Relaxed structures from a DFT study of an adatom of Sb on free-standing monolayer 1T-PtS2

They can include metastable forms and reference structures, such as a clean host or a free molecule. Learned potentials proposed many of the starting structures, and made any amorphous part.

A slab (Pt25S50Sb, charge +2, net moment 1 μB), relaxed in r2SCAN+rVV10:
76
Lattice="17.6178 0 0 -8.8089 15.2574 0 0 0 18" pbc="T T F"
S 7.027 4.067 6.738
S 10.576 4.066 6.735
S 8.801 7.14 6.738
S 1.757 1.019 6.829
S 5.273 1.002 6.785
S 8.814 0.999 6.766
S 12.351 0.993 6.807
S 15.825 1.036 6.814
S 3.463 4.043 6.834
S 14.125 4.066 6.807
S -1.741 7.112 6.829
S 1.743 7.115 6.829
S 5.261 7.135 6.776
S 12.352 7.126 6.766
S -3.509 10.171 6.803
S 0.008 10.168 6.83
S 3.519 10.192 6.829
S 7.039 10.239 6.835
S 10.579 10.191 6.785
S -5.286 13.225 6.807
S -1.753 13.212 6.803
S 1.78 13.211 6.829
S 8.806 13.227 6.829
S 0.004 4.046 6.879
S 5.308 13.233 6.88
Pt 7.051 -0.001 8.028
Pt 10.564 0.004 8.043
Pt 5.289 3.053 8.015
Pt 8.802 3.056 7.982
Pt 12.31 3.066 8.014
Pt 3.525 6.1 8.045
Pt 7.044 6.106 7.988
Pt 10.564 6.108 7.982
Pt 14.088 6.108 8.043
Pt -5.282 9.153 8.028
Pt 5.29 9.156 8.045
Pt 8.81 9.152 8.016
Pt -3.516 12.203 8.049
Pt -8.801 15.254 8.035
Pt 3.538 -0.001 8.059
Pt 14.064 0.034 8.104
Pt 1.797 3.049 8.132
Pt 15.812 3.063 8.103
Pt 0.001 6.101 8.098
Pt -1.758 9.153 8.064
Pt 1.764 9.154 8.073
Pt -7.038 12.195 8.059
Pt 0.004 12.205 8.064
Pt 3.527 12.207 8.098
Pt 7.067 12.179 8.132
S 7.053 2.054 9.243
S 8.803 5.09 9.221
S 10.557 8.124 9.244
S 3.572 2.025 9.326
S 10.548 2.062 9.253
S 14.037 2.068 9.327
S -1.787 5.1 9.339
S 1.785 5.093 9.347
S 5.31 5.085 9.264
S 12.299 5.093 9.253
S -3.539 8.133 9.287
S 0.002 8.14 9.323
S 3.548 8.124 9.287
S 7.061 8.118 9.264
S -5.281 11.178 9.29
S -1.764 11.191 9.302
S 1.762 11.187 9.323
S 5.291 11.167 9.347
S 8.842 11.153 9.326
S -7.045 14.24 9.308
S -3.512 14.244 9.29
S -0.004 14.257 9.287
S 3.5 14.257 9.339
S -0.077 1.996 9.382
S 7.042 14.328 9.383
Sb 16.8 0.476 11.265

A slab (Pt25S50Sb, charge +2, net moment 1 μB), relaxed in r2SCAN+rVV10:
76
Lattice="17.6178 0 0 -8.8089 15.2574 0 0 0 18" pbc="T T F"
S 8.787 1.003 7.034
S 12.331 0.998 7.044
S 15.721 1.096 7.006
S 7.008 4.058 7.033
S 10.549 4.082 6.989
S 14.111 4.081 7.044
S 12.335 7.148 7.034
S 8.799 7.161 7.033
S 0.011 4.035 7.116
S 3.487 4.034 7.112
S -1.746 7.121 7.076
S 1.756 7.113 7.084
S 5.27 7.13 7.052
S -3.512 10.195 7.124
S 0.006 10.169 7.099
S 3.528 10.182 7.084
S 7.059 10.222 7.112
S -1.775 13.203 7.124
S 1.769 13.211 7.076
S 5.32 13.232 7.116
S 1.781 0.943 7.241
S 5.205 0.97 7.153
S 10.572 10.266 7.153
S 8.884 13.245 7.241
S -5.284 13.223 7.259
Pt 12.301 3.071 8.246
Pt 10.561 0.008 8.288
Pt 14.048 0.046 8.329
Pt 17.532 0.051 8.324
Pt 5.284 3.049 8.337
Pt 8.795 3.057 8.258
Pt 15.794 3.07 8.329
Pt 0.003 6.096 8.336
Pt 3.528 6.101 8.317
Pt 7.043 6.106 8.274
Pt 10.56 6.114 8.258
Pt 14.084 6.109 8.288
Pt -1.749 9.146 8.342
Pt -5.279 9.152 8.335
Pt 1.771 9.15 8.33
Pt 5.29 9.154 8.317
Pt 8.812 9.158 8.337
Pt 0.015 12.201 8.342
Pt 3.532 12.209 8.336
Pt -1.756 15.255 8.335
Pt 1.792 3.039 8.399
Pt -3.493 12.189 8.426
Pt 7.074 12.187 8.399
Pt -7.012 12.188 8.526
Pt -5.252 15.238 8.526
S 10.558 2.064 9.503
S 5.309 5.092 9.548
S 8.808 5.088 9.502
S 12.301 5.084 9.503
S 7.054 8.115 9.548
S 7.069 2.053 9.552
S 14.018 2.079 9.561
S -1.787 5.099 9.576
S 1.775 5.099 9.593
S -3.53 8.111 9.559
S 0.012 8.123 9.576
S 3.543 8.127 9.557
S 10.566 8.111 9.552
S -1.715 11.163 9.616
S 1.781 11.187 9.576
S 5.282 11.172 9.593
S 0.02 14.26 9.559
S 3.501 14.258 9.576
S -0.015 2.114 9.677
S 3.559 2.073 9.682
S -5.232 11.11 9.682
S 8.794 11.14 9.682
S -3.427 14.235 9.682
S 6.972 14.216 9.677
S -6.569 13.965 10.143
Sb -8.586 15.13 11.011

A slab (Pt25S50Sb, net moment 1 μB), relaxed in r2SCAN+rVV10:
76
Lattice="17.6178 0 0 -8.8089 15.2574 0 0 0 18" pbc="T T F"
S 5.28 7.083 6.947
S 8.818 7.083 6.946
S 3.535 4.038 6.985
S 7.049 4.009 6.976
S 10.563 4.038 6.985
S 1.762 7.145 7.011
S 12.337 7.145 7.011
S -1.76 7.154 7.038
S 7.049 10.081 6.966
S 5.262 0.967 7.083
S 8.836 0.967 7.083
S -0.01 4.077 7.066
S 14.109 4.077 7.066
S -3.527 10.205 7.077
S 0.008 10.205 7.077
S 3.534 10.232 7.109
S 10.565 10.232 7.109
S -1.76 13.22 7.106
S 1.715 0.954 7.164
S 12.384 0.954 7.163
S -5.345 13.225 7.18
S 1.826 13.225 7.18
S 15.858 1.047 7.27
S 5.406 13.268 7.442
S 8.692 13.268 7.442
Pt 3.529 6.091 8.223
Pt 7.049 6.065 8.191
Pt 10.569 6.09 8.222
Pt 5.288 3.036 8.263
Pt 8.81 3.036 8.262
Pt 1.775 3.078 8.296
Pt 12.323 3.078 8.295
Pt -3.527 6.135 8.278
Pt 0.007 6.135 8.278
Pt 5.282 9.094 8.259
Pt 8.817 9.094 8.259
Pt -5.288 9.163 8.302
Pt -1.76 9.175 8.305
Pt 1.768 9.163 8.302
Pt -1.76 15.25 8.338
Pt 3.514 0 8.398
Pt 10.585 0 8.398
Pt -1.76 3.129 8.388
Pt -3.528 12.213 8.358
Pt 0.009 12.213 8.358
Pt 3.544 12.208 8.472
Pt 10.554 12.208 8.472
Pt -0.001 0.103 8.576
Pt 14.099 0.103 8.576
Pt 7.049 12.028 8.592
S 7.049 2.05 9.538
S 1.784 5.119 9.503
S 5.294 5.082 9.462
S 8.804 5.082 9.462
S 12.314 5.119 9.503
S -3.526 8.148 9.534
S 0.006 8.148 9.534
S 3.522 8.087 9.508
S 7.049 8.059 9.458
S 10.576 8.087 9.508
S 3.535 2.08 9.563
S 10.563 2.08 9.563
S -1.76 5.183 9.56
S -5.258 11.157 9.611
S -1.76 11.19 9.576
S 1.739 11.157 9.611
S -3.511 14.249 9.612
S -0.009 14.249 9.612
S 0.056 2.222 9.664
S 14.042 2.222 9.664
S 5.215 10.988 9.681
S 8.883 10.987 9.681
S -7.02 14.262 9.746
S 3.501 14.262 9.745
S 7.049 15.127 10.178
Sb 7.051 12.89 11.054

A slab (Pt25S50Sb, net moment 1 μB), relaxed in r2SCAN+rVV10:
76
Lattice="17.6178 0 0 -8.8089 15.2574 0 0 0 18" pbc="T T F"
S 7.047 4.027 7.011
S 3.546 4.051 7.009
S 10.548 4.051 7.007
S 1.765 7.148 7.034
S 5.295 7.112 6.994
S 8.8 7.113 6.994
S 12.33 7.149 7.034
S 1.788 0.989 7.139
S 5.276 0.964 7.121
S 8.818 0.964 7.119
S 12.307 0.989 7.136
S -0.011 4.067 7.066
S 14.106 4.067 7.065
S -1.761 7.153 7.05
S -3.531 10.204 7.116
S 0.008 10.204 7.115
S 3.534 10.234 7.178
S 7.048 10.248 7.184
S 10.561 10.235 7.179
S -5.357 13.216 7.235
S -1.762 13.221 7.153
S 1.834 13.216 7.233
S 15.857 0.993 7.312
S 5.429 13.224 7.566
S 8.666 13.224 7.568
Pt 7.047 6.077 8.242
Pt 10.563 6.096 8.25
Pt 5.291 3.04 8.292
Pt 8.804 3.04 8.291
Pt 1.786 3.074 8.297
Pt 12.309 3.074 8.294
Pt -3.528 6.126 8.285
Pt 0.005 6.126 8.286
Pt 3.531 6.096 8.251
Pt 5.273 9.107 8.341
Pt 8.822 9.107 8.341
Pt -5.284 9.156 8.345
Pt -1.761 9.167 8.333
Pt 1.761 9.156 8.345
Pt 3.509 0.001 8.431
Pt 10.585 0.001 8.428
Pt -1.761 3.113 8.383
Pt -3.53 12.208 8.403
Pt 0.007 12.208 8.402
Pt -1.761 15.248 8.387
Pt -0.015 0.075 8.612
Pt 14.109 0.075 8.61
Pt 3.54 12.19 8.555
Pt 10.554 12.19 8.557
Pt 7.047 12.01 8.822
S 1.779 5.113 9.515
S 5.289 5.084 9.499
S 8.806 5.084 9.498
S 12.316 5.112 9.514
S 3.515 8.075 9.547
S 7.047 8.058 9.536
S 10.58 8.075 9.547
S 3.534 2.087 9.583
S 7.048 2.057 9.574
S 10.561 2.086 9.581
S -1.762 5.166 9.556
S -3.521 8.127 9.557
S -0.002 8.128 9.557
S -1.761 11.179 9.614
S 0.058 2.216 9.663
S 14.035 2.216 9.661
S -5.242 11.142 9.668
S 1.719 11.143 9.666
S -3.517 14.244 9.661
S -0.005 14.244 9.659
S 5.175 10.949 9.803
S 8.919 10.949 9.804
S -7.016 14.275 9.789
S 3.492 14.275 9.787
Sb 7.046 15.237 10.655
S 7.047 12.951 11.006

A slab (Pt25S50Sb, net moment 1 μB), relaxed in r2SCAN+rVV10:
76
Lattice="17.6178 0 0 -8.8089 15.2574 0 0 0 18" pbc="T T F"
S 1.773 1.018 6.615
S 5.296 1.025 6.599
S 8.809 1.018 6.609
S 12.29 1.043 6.596
S 15.857 1.02 6.624
S -0.003 4.07 6.621
S 3.523 4.072 6.609
S 7.047 4.07 6.601
S 10.571 4.069 6.609
S 14.094 4.07 6.623
S -1.763 7.123 6.624
S 1.758 7.123 6.618
S 5.283 7.121 6.609
S 8.808 7.109 6.599
S 12.334 7.127 6.623
S -3.525 10.173 6.629
S -0.002 10.172 6.624
S 3.522 10.175 6.62
S 7.054 10.161 6.614
S 10.572 10.183 6.635
S -5.293 13.218 6.635
S -1.766 13.221 6.622
S 1.761 13.224 6.623
S 5.284 13.223 6.623
S 8.818 13.22 6.626
Pt 0.017 0.014 7.865
Pt 3.535 0.005 7.858
Pt 7.045 0.002 7.859
Pt 10.564 0.005 7.862
Pt 14.081 0.009 7.869
Pt -1.765 3.055 7.871
Pt 1.766 3.054 7.859
Pt 5.288 3.055 7.851
Pt 8.807 3.054 7.852
Pt 12.325 3.057 7.862
Pt -3.525 6.105 7.868
Pt -0.001 6.104 7.867
Pt 3.523 6.104 7.857
Pt 7.047 6.101 7.851
Pt 10.569 6.105 7.859
Pt 8.811 9.143 7.858
Pt -5.286 9.157 7.874
Pt -1.762 9.156 7.871
Pt 1.761 9.156 7.866
Pt 5.286 9.151 7.859
Pt -7.05 12.209 7.892
Pt -3.525 12.207 7.874
Pt -0.002 12.208 7.868
Pt 3.52 12.208 7.87
Pt 7.045 12.187 7.864
S 0.005 2.042 9.114
S 3.533 2.04 9.101
S 7.046 2.038 9.097
S 10.562 2.04 9.105
S 14.083 2.037 9.11
S -1.763 5.089 9.115
S 1.765 5.086 9.105
S 5.286 5.087 9.099
S 8.806 5.087 9.097
S 12.33 5.088 9.111
S -3.524 8.137 9.116
S 0.002 8.138 9.113
S 3.526 8.137 9.105
S 7.048 8.128 9.101
S 10.567 8.136 9.111
S -5.284 11.189 9.128
S -1.761 11.191 9.116
S 1.759 11.19 9.114
S 5.282 11.182 9.112
S 8.797 11.179 9.127
S -3.523 14.246 9.111
S -0.002 14.243 9.111
S 3.517 14.25 9.109
S 7.088 14.218 9.096
S -7.043 14.257 9.128
Sb 7.566 13.957 11.404

A slab (Pt25S50Sb, net moment 3 μB), relaxed in r2SCAN+rVV10:
76
Lattice="17.6178 0 0 -8.8089 15.2574 0 0 0 18" pbc="T T F"
S 12.265 1.057 6.641
S 1.753 1.005 6.743
S 5.292 1.026 6.687
S 8.797 1.019 6.675
S 0.003 4.06 6.725
S 3.515 4.067 6.711
S 7.039 4.074 6.682
S 10.563 4.079 6.674
S 14.107 4.062 6.705
S -1.756 7.119 6.712
S 1.763 7.12 6.715
S 5.283 7.13 6.711
S 8.805 7.111 6.687
S 12.336 7.126 6.705
S -3.523 10.172 6.72
S 0.005 10.168 6.712
S 3.533 10.174 6.726
S 7.054 10.188 6.746
S 10.568 10.182 6.744
S -5.295 13.221 6.743
S -1.765 13.218 6.705
S 1.775 13.216 6.706
S 15.868 0.986 6.767
S 5.318 13.229 6.767
S 8.817 13.219 6.767
Pt 7.048 0.002 7.937
Pt 10.564 0.007 7.926
Pt 5.287 3.053 7.941
Pt 8.805 3.054 7.92
Pt 12.323 3.054 7.926
Pt -3.522 6.099 7.949
Pt 7.047 6.101 7.941
Pt 10.57 6.102 7.937
Pt 0.005 12.207 7.949
Pt 3.542 0.007 7.969
Pt 14.063 0.018 7.957
Pt 15.855 3.046 7.972
Pt 1.765 3.05 7.973
Pt 0.002 6.101 7.961
Pt 3.524 6.103 7.957
Pt 8.813 9.136 7.97
Pt -5.281 9.15 7.967
Pt -1.758 9.153 7.958
Pt 1.765 9.155 7.961
Pt 5.288 9.154 7.973
Pt -7.035 12.2 8.005
Pt -3.517 12.205 7.968
Pt 3.528 12.211 7.972
Pt 7.057 12.194 8.015
Pt -8.792 15.255 8.014
S 0.002 2.045 9.234
S 3.541 2.04 9.208
S 7.053 2.038 9.177
S 10.561 2.041 9.166
S 14.067 2.042 9.193
S -1.766 5.088 9.203
S 1.766 5.088 9.207
S 5.291 5.083 9.192
S 8.81 5.08 9.177
S 12.328 5.082 9.184
S -3.519 8.13 9.201
S 0.002 8.136 9.204
S 3.524 8.133 9.208
S 7.051 8.12 9.208
S 10.576 8.12 9.205
S -5.266 11.178 9.23
S -1.752 11.189 9.202
S 1.758 11.192 9.203
S 5.278 11.183 9.235
S -3.506 14.246 9.205
S 0.001 14.246 9.185
S 3.503 14.261 9.194
S 8.825 11.19 9.273
S -7.039 14.227 9.272
S 7.153 14.181 9.368
Sb 8.614 13.335 11.359

A slab (Pt25S50Sb, charge +1, net moment 2 μB), relaxed in r2SCAN+rVV10:
76
Lattice="17.6178 0 0 -8.8089 15.2574 0 0 0 18" pbc="T T F"
S 7.043 4.064 6.542
S 10.576 4.064 6.542
S 5.279 7.118 6.541
S 8.81 7.12 6.531
S 12.34 7.118 6.542
S 7.046 10.179 6.541
S 10.574 10.179 6.542
S 1.769 1.013 6.566
S 5.283 1.011 6.563
S 8.81 1.011 6.555
S 12.336 1.011 6.562
S 15.851 1.014 6.565
S 0 4.076 6.564
S 3.511 4.061 6.564
S 14.108 4.061 6.563
S -1.755 7.121 6.562
S 1.756 7.121 6.561
S -3.517 10.175 6.555
S 0.001 10.173 6.565
S 3.519 10.175 6.554
S -5.281 13.229 6.562
S -1.76 13.223 6.565
S 1.761 13.223 6.565
S 5.282 13.228 6.562
S 8.81 13.239 6.565
Pt 7.05 0 7.807
Pt 10.57 0 7.807
Pt 1.787 3.066 7.819
Pt 5.292 3.054 7.798
Pt 8.81 3.052 7.789
Pt 12.327 3.054 7.797
Pt 15.833 3.065 7.818
Pt 0.001 6.109 7.816
Pt 3.53 6.107 7.797
Pt 7.05 6.104 7.781
Pt 10.569 6.104 7.781
Pt 14.089 6.107 7.798
Pt -5.285 9.154 7.789
Pt -1.762 9.156 7.807
Pt 1.763 9.156 7.806
Pt 5.287 9.154 7.789
Pt 8.81 9.152 7.78
Pt -3.522 12.205 7.807
Pt 0.001 12.206 7.811
Pt 3.523 12.205 7.807
Pt 7.047 12.199 7.798
Pt 10.572 12.199 7.798
Pt 8.81 15.229 7.819
Pt -5.279 15.255 7.817
Pt 5.281 15.254 7.816
S 0 2.036 9.015
S 7.05 2.043 9.041
S 10.569 2.043 9.04
S 5.296 5.092 9.04
S 8.81 5.091 9.027
S 12.323 5.091 9.04
S -3.532 8.135 9.04
S 3.533 8.135 9.039
S 7.053 8.135 9.027
S 10.567 8.135 9.027
S -5.291 11.182 9.04
S 5.293 11.182 9.04
S 8.809 11.176 9.04
S 3.537 2.038 9.063
S 14.082 2.037 9.062
S -1.77 5.096 9.062
S 1.772 5.096 9.063
S 0.001 8.141 9.056
S -1.764 11.187 9.053
S 1.765 11.187 9.053
S -7.043 14.228 9.064
S -3.52 14.239 9.057
S 0.001 14.243 9.053
S 3.522 14.239 9.056
S 7.044 14.227 9.063
Sb -0.032 2.056 11.469

A slab (Pt25S50Sb, charge +1), relaxed in r2SCAN+rVV10:
76
Lattice="17.6178 0 0 -8.8089 15.2574 0 0 0 18" pbc="T T F"
S 5.284 1.013 6.817
S 8.812 1.007 6.805
S 12.338 1.012 6.832
S 7.024 4.075 6.791
S 10.553 4.08 6.769
S 14.103 4.068 6.833
S 5.267 7.132 6.827
S 8.793 7.138 6.791
S 12.343 7.124 6.805
S -3.509 10.167 6.83
S 10.575 10.176 6.817
S -5.282 13.222 6.829
S -1.75 13.215 6.83
S 1.748 1.008 6.869
S 15.836 1.03 6.864
S 0.003 4.049 6.902
S 3.493 4.057 6.859
S -1.743 7.112 6.857
S 1.752 7.114 6.865
S 0.011 10.167 6.857
S 3.525 10.185 6.864
S 7.043 10.205 6.859
S 1.779 13.213 6.857
S 5.305 13.232 6.902
S 8.811 13.241 6.869
Pt 8.8 3.057 8.03
Pt 12.302 3.07 8.038
Pt 7.043 6.106 8.047
Pt 10.562 6.109 8.03
Pt 7.051 -0.001 8.062
Pt 10.565 0.005 8.075
Pt 14.065 0.027 8.128
Pt 1.788 3.041 8.147
Pt 5.289 3.052 8.064
Pt 15.819 3.065 8.128
Pt 0.002 6.099 8.124
Pt 3.524 6.099 8.091
Pt 14.088 6.107 8.075
Pt -5.281 9.153 8.062
Pt -1.757 9.152 8.092
Pt 1.766 9.153 8.106
Pt 5.29 9.157 8.091
Pt 8.811 9.152 8.064
Pt -7.035 12.198 8.082
Pt -3.515 12.202 8.073
Pt 0.006 12.205 8.092
Pt 3.529 12.208 8.124
Pt 7.071 12.19 8.147
Pt -8.801 15.254 8.096
Pt -5.272 15.253 8.082
S 3.56 2.021 9.349
S 7.052 2.043 9.292
S 10.551 2.058 9.289
S 14.037 2.068 9.35
S 5.303 5.084 9.315
S 8.806 5.089 9.273
S 12.303 5.092 9.289
S -3.534 8.135 9.319
S 3.54 8.129 9.335
S 7.059 8.125 9.315
S 10.566 8.13 9.292
S -5.277 11.18 9.315
S -1.763 11.191 9.329
S 8.84 11.165 9.349
S -7.025 14.228 9.341
S -3.511 14.239 9.315
S -0.002 14.252 9.319
S -0.075 2.023 9.411
S -1.786 5.101 9.361
S 1.779 5.084 9.37
S 0.001 8.14 9.352
S 1.762 11.188 9.351
S 5.296 11.176 9.369
S 3.499 14.256 9.361
S 7.02 14.312 9.411
Sb 16.725 0.516 11.231

A slab (Pt25S50Sb, charge +1, net moment 2 μB), relaxed in r2SCAN+rVV10:
76
Lattice="17.6178 0 0 -8.8089 15.2574 0 0 0 18" pbc="T T F"
S 7.05 4.023 6.942
S 5.275 7.091 6.937
S 8.824 7.091 6.938
S 5.264 0.977 7.016
S 8.836 0.977 7.016
S 3.518 4.044 6.968
S 10.581 4.044 6.969
S -0.016 4.067 7.049
S 14.114 4.068 7.05
S -1.76 7.135 7.026
S 1.757 7.133 6.997
S 12.342 7.134 6.998
S 7.049 10.094 6.971
S -3.526 10.183 7.039
S 0.007 10.183 7.038
S -1.76 13.209 7.039
S 1.71 0.964 7.104
S 12.389 0.964 7.105
S 3.534 10.216 7.056
S 10.565 10.217 7.058
S -5.334 13.212 7.102
S 1.815 13.212 7.101
S 15.858 1.026 7.204
S 5.361 13.263 7.272
S 8.739 13.263 7.272
Pt 5.288 3.034 8.219
Pt 8.811 3.034 8.22
Pt 3.528 6.088 8.209
Pt 7.049 6.065 8.172
Pt 10.571 6.089 8.211
Pt 5.294 9.104 8.227
Pt 8.804 9.104 8.228
Pt 1.77 3.064 8.271
Pt 12.329 3.063 8.272
Pt -3.525 6.121 8.266
Pt 0.006 6.121 8.266
Pt -5.288 9.158 8.272
Pt -1.76 9.164 8.276
Pt 1.769 9.158 8.27
Pt -3.524 12.207 8.297
Pt 0.005 12.207 8.296
Pt -1.759 15.248 8.266
Pt -5.288 15.254 8.321
Pt 1.77 15.254 8.321
Pt -1.759 3.098 8.356
Pt 7.05 12.097 8.421
Pt -7.05 12.217 8.388
Pt 3.531 12.216 8.386
Pt 0.006 0.061 8.485
Pt 14.093 0.06 8.485
S 5.299 5.072 9.438
S 8.799 5.072 9.439
S 7.049 2.039 9.479
S 3.544 2.058 9.514
S 10.555 2.058 9.515
S -1.759 5.15 9.542
S 1.788 5.103 9.487
S 12.311 5.103 9.488
S -3.53 8.146 9.511
S 0.011 8.146 9.511
S 3.538 8.103 9.479
S 7.049 8.062 9.45
S 10.56 8.104 9.48
S -1.759 11.194 9.527
S -3.509 14.249 9.538
S -0.01 14.249 9.538
S 0.05 2.153 9.617
S 14.049 2.152 9.617
S 5.234 11.061 9.624
S 8.865 11.062 9.626
S -5.263 11.17 9.558
S 1.745 11.169 9.557
S -7.009 14.254 9.661
S 3.491 14.253 9.66
S 7.05 14.911 10.077
Sb 7.056 12.704 11.063

A slab (Pt25S50Sb, charge +2, net moment 1 μB), relaxed in HSE06:
76
Lattice="17.6268 0 0 -8.8134 15.2653 0 0 0 18" pbc="T T F"
S 1.756 1.019 6.848
S 5.276 1.001 6.804
S 8.818 0.997 6.785
S 12.359 0.992 6.828
S 15.832 1.037 6.838
S 7.029 4.069 6.755
S 10.58 4.069 6.751
S 14.135 4.067 6.828
S 5.261 7.14 6.796
S 8.804 7.144 6.755
S 12.359 7.13 6.785
S -3.509 10.176 6.825
S 10.585 10.196 6.805
S -5.289 13.231 6.827
S -1.753 13.217 6.825
S 8.809 13.236 6.849
S 0.001 4.047 6.906
S 3.46 4.044 6.856
S -1.741 7.116 6.853
S 1.743 7.119 6.854
S 0.008 10.173 6.855
S 3.52 10.197 6.854
S 7.042 10.248 6.856
S 1.781 13.216 6.853
S 5.31 13.242 6.906
Pt 7.055 -0.001 8.027
Pt 10.568 0.004 8.044
Pt 5.293 3.054 8.014
Pt 8.806 3.058 7.978
Pt 12.314 3.068 8.011
Pt 3.527 6.104 8.047
Pt 7.048 6.108 7.986
Pt 10.569 6.111 7.978
Pt 14.095 6.112 8.044
Pt -5.285 9.157 8.027
Pt 5.291 9.16 8.047
Pt 8.816 9.155 8.014
Pt -3.518 12.209 8.05
Pt -8.807 15.262 8.04
Pt 3.54 -0.001 8.058
Pt 14.069 0.037 8.109
Pt 1.796 3.05 8.134
Pt 15.817 3.064 8.109
Pt 0 6.104 8.103
Pt -1.759 9.158 8.068
Pt 1.765 9.158 8.078
Pt -7.042 12.201 8.058
Pt 0.003 12.211 8.068
Pt 3.528 12.214 8.103
Pt 7.071 12.185 8.135
S 7.056 2.056 9.22
S 10.552 2.065 9.229
S 5.314 5.087 9.242
S 8.807 5.092 9.196
S 12.302 5.095 9.229
S 7.065 8.12 9.242
S 10.562 8.127 9.22
S 3.576 2.028 9.302
S 14.037 2.073 9.306
S -1.792 5.102 9.321
S 1.787 5.093 9.328
S -3.543 8.137 9.267
S 0.002 8.144 9.306
S 3.552 8.127 9.27
S -5.286 11.183 9.268
S -1.766 11.197 9.284
S 1.762 11.192 9.306
S 5.297 11.171 9.327
S 8.846 11.155 9.302
S -7.049 14.247 9.287
S -3.514 14.252 9.268
S -0.004 14.266 9.267
S 3.499 14.267 9.321
S -0.079 1.991 9.37
S 7.05 14.338 9.37
Sb 16.845 0.45 11.249

A slab (Pt25S50Sb, charge +2, net moment 1 μB), relaxed in HSE06:
76
Lattice="17.6268 0 0 -8.8134 15.2653 0 0 0 18" pbc="T T F"
S 15.711 1.107 7.009
S 7.016 4.059 7.039
S 10.556 4.083 7.005
S 8.806 7.161 7.04
S 8.792 0.998 7.056
S 12.337 0.996 7.067
S 0.005 4.04 7.135
S 3.489 4.04 7.119
S 14.12 4.083 7.067
S -1.749 7.127 7.105
S 1.753 7.118 7.106
S 5.269 7.135 7.062
S 12.346 7.152 7.056
S 0.003 10.175 7.13
S 3.525 10.189 7.106
S 7.059 10.225 7.119
S 1.767 13.217 7.105
S 5.318 13.242 7.135
S 1.798 0.951 7.221
S 5.212 0.965 7.165
S -3.513 10.201 7.153
S 10.584 10.27 7.165
S -1.777 13.207 7.152
S 8.89 13.233 7.222
S -5.286 13.229 7.277
Pt 12.304 3.074 8.246
Pt 10.564 0.006 8.295
Pt 14.052 0.048 8.33
Pt 17.555 0.042 8.28
Pt 5.29 3.052 8.321
Pt 8.799 3.059 8.252
Pt 15.798 3.072 8.33
Pt 0.002 6.099 8.34
Pt 3.529 6.104 8.31
Pt 7.047 6.109 8.26
Pt 10.564 6.116 8.252
Pt 14.09 6.114 8.295
Pt -5.282 9.157 8.338
Pt 1.771 9.155 8.334
Pt 5.292 9.157 8.31
Pt 8.816 9.159 8.322
Pt 3.533 12.215 8.339
Pt -1.758 15.262 8.338
Pt 1.797 3.04 8.383
Pt -1.751 9.151 8.352
Pt -3.497 12.197 8.431
Pt 0.013 12.207 8.352
Pt 7.079 12.189 8.383
Pt -7.019 12.192 8.515
Pt -5.254 15.249 8.515
S 7.07 2.058 9.524
S 10.56 2.067 9.483
S 14.021 2.082 9.538
S 5.314 5.093 9.513
S 8.81 5.091 9.471
S 12.303 5.087 9.483
S -3.536 8.117 9.546
S 3.548 8.129 9.533
S 7.06 8.117 9.513
S 10.566 8.114 9.525
S 0.017 14.27 9.545
S -0.009 2.077 9.623
S 3.565 2.079 9.641
S -1.788 5.099 9.561
S 1.779 5.095 9.566
S 0.014 8.126 9.562
S 8.796 11.14 9.642
S -1.72 11.17 9.605
S 1.784 11.191 9.561
S 5.291 11.178 9.566
S 7.011 14.235 9.623
S 3.504 14.265 9.56
S -5.245 11.121 9.663
S -3.44 14.247 9.663
S -6.603 13.99 10.112
Sb -8.612 15.15 10.995

A slab (Pt25S50Sb, charge +1, net moment 2 μB), relaxed in HSE06:
76
Lattice="17.6268 0 0 -8.8134 15.2653 0 0 0 18" pbc="T T F"
S 7.043 4.064 6.536
S 10.583 4.064 6.536
S 5.277 7.122 6.536
S 8.813 7.124 6.521
S 12.349 7.122 6.536
S 7.047 10.187 6.536
S 10.579 10.187 6.536
S 1.765 1.017 6.581
S 5.282 1.011 6.565
S 8.813 1.009 6.553
S 12.344 1.011 6.564
S 15.861 1.017 6.581
S -0.001 4.074 6.581
S 3.504 4.059 6.569
S 14.123 4.059 6.569
S -1.754 7.123 6.564
S 1.753 7.123 6.565
S -3.518 10.182 6.553
S 0 10.179 6.566
S 3.517 10.182 6.553
S -5.285 13.239 6.565
S -1.762 13.23 6.566
S 1.761 13.23 6.567
S 5.284 13.239 6.565
S 8.813 13.254 6.569
Pt 7.052 0 7.786
Pt 10.574 0 7.786
Pt 1.786 3.067 7.814
Pt 5.294 3.056 7.777
Pt 8.813 3.054 7.763
Pt 12.332 3.056 7.777
Pt 15.84 3.067 7.815
Pt -0.001 6.113 7.803
Pt 3.53 6.111 7.777
Pt 7.052 6.108 7.752
Pt 10.574 6.108 7.751
Pt 14.096 6.111 7.777
Pt -5.289 9.159 7.763
Pt -1.764 9.162 7.786
Pt 1.763 9.162 7.787
Pt 5.288 9.159 7.763
Pt 8.813 9.158 7.752
Pt -3.524 12.211 7.786
Pt 0 12.213 7.791
Pt 3.523 12.211 7.787
Pt 7.049 12.206 7.778
Pt 10.577 12.206 7.777
Pt 8.813 15.238 7.814
Pt -5.283 15.262 7.803
Pt 5.282 15.263 7.803
S 0 2.035 9.007
S 3.544 2.04 9.029
S 7.055 2.047 8.996
S 10.572 2.047 8.996
S 14.082 2.04 9.029
S -1.776 5.103 9.029
S 1.775 5.103 9.029
S 5.301 5.097 8.995
S 8.813 5.096 8.977
S 12.325 5.097 8.994
S -3.537 8.14 8.996
S -0.001 8.148 9.018
S 3.536 8.14 8.997
S 7.056 8.139 8.977
S 10.57 8.139 8.977
S -5.296 11.186 8.996
S -1.766 11.193 9.013
S 1.765 11.193 9.013
S 5.295 11.186 8.997
S 8.813 11.18 8.995
S -7.045 14.23 9.029
S -3.521 14.245 9.018
S 3.52 14.245 9.018
S 7.044 14.23 9.029
S 0 14.252 9.013
Sb 0.008 2.03 11.479
